Relaxed crystal structures

KCuC2 (P42/mmc), relaxed in r2SCAN:
{"group": "P4_2/mmc", "cell": {"a": 4.879, "c": 7.566}, "sites": [["K", "2e", 0, 0, 0.25], ["Cu", "2b", 0.5, 0.5, 0], ["C", "4k", 0.1276, 0.5, 0.5]]}

K2CuAgC4 (P42/mnm), relaxed in r2SCAN:
{"group": "P4_2/mnm", "cell": {"a": 7.157, "c": 7.351}, "sites": [["K", "4d", 0, 0.5, 0.25], ["Cu", "2a", 0, 0, 0], ["Ag", "2b", 0, 0, 0.5], ["C", "4f", 0.1793, 0.1793, 0], ["C", "4f", 0.302, 0.302, 0]]}

K3CuC4 (Ibam), relaxed in r2SCAN:
{"group": "Ibam", "cell": {"a": 7.127, "b": 13.973, "c": 7.63}, "sites": [["K", "4b", 0.5, 0, 0.25], ["K", "8g", 0, 0.2149, 0.25], ["Cu", "4c", 0, 0, 0], ["C", "8j", 0.1971, 0.0857, 0], ["C", "8j", 0.3217, 0.149, 0]]}

K3CuC4 (R-3m), relaxed in r2SCAN:
{"group": "R-3m", "cell": {"a": 5.105, "c": 25.311}, "sites": [["K", "3b", 0, 0, 0.5], ["K", "6c", 0, 0, 0.2455], ["Cu", "3a", 0, 0, 0], ["C", "6c", 0, 0, 0.0726], ["C", "6c", 0, 0, 0.1221]]}

K2CuAlC6 (Imma), relaxed in r2SCAN:
{"group": "Imma", "cell": {"a": 9.049, "b": 18.781, "c": 4.318}, "sites": [["K", "8g", 0.25, 0.1037, 0.25], ["Al", "4e", 0, 0.25, 0.9546], ["Cu", "4b", 0, 0, 0.5], ["C", "8i", 0.1881, 0.25, 0.1902], ["C", "8h", 0, 0.1527, 0.7637], ["C", "8h", 0, 0.0892, 0.6818]]}

KMgCuC4 (P4222), relaxed in r2SCAN:
{"group": "P4_222", "cell": {"a": 6.826, "c": 5.707}, "sites": [["K", "2c", 0, 0.5, 0], ["Mg", "2a", 0, 0, 0], ["Cu", "2f", 0.5, 0.5, 0.25], ["C", "4n", 0.1761, 0.1761, 0.25], ["C", "4n", 0.3055, 0.3055, 0.25]]}

K3CuC4 (P63/mmc), relaxed in r2SCAN:
{"group": "P6_3/mmc", "cell": {"a": 5.098, "c": 16.955}, "sites": [["K", "2a", 0, 0, 0], ["K", "4f", "1/3", "2/3", 0.6162], ["Cu", "2c", "1/3", "2/3", 0.25], ["C", "4f", "1/3", "2/3", 0.1415], ["C", "4f", "1/3", "2/3", 0.0676]]}

K3CuC4 (P42/mcm), relaxed in r2SCAN:
{"group": "P4_2/mcm", "cell": {"a": 7.293, "c": 7.531}, "sites": [["K", "4e", 0, 0.5, 0.25], ["K", "2d", 0.5, 0.5, 0.25], ["Cu", "2a", 0, 0, 0], ["C", "4i", 0.1773, 0.1773, 0], ["C", "4i", 0.2987, 0.2987, 0]]}

K3CuC4 (Pbam), relaxed in r2SCAN:
{"group": "Pbam", "cell": {"a": 6.944, "b": 13.57, "c": 4.044}, "sites": [["K", "2d", 0, 0.5, 0.5], ["K", "4h", 0.0212, 0.2134, 0.5], ["Cu", "2a", 0, 0, 0], ["C", "4g", 0.2062, 0.0857, 0], ["C", "4g", 0.3371, 0.1493, 0]]}
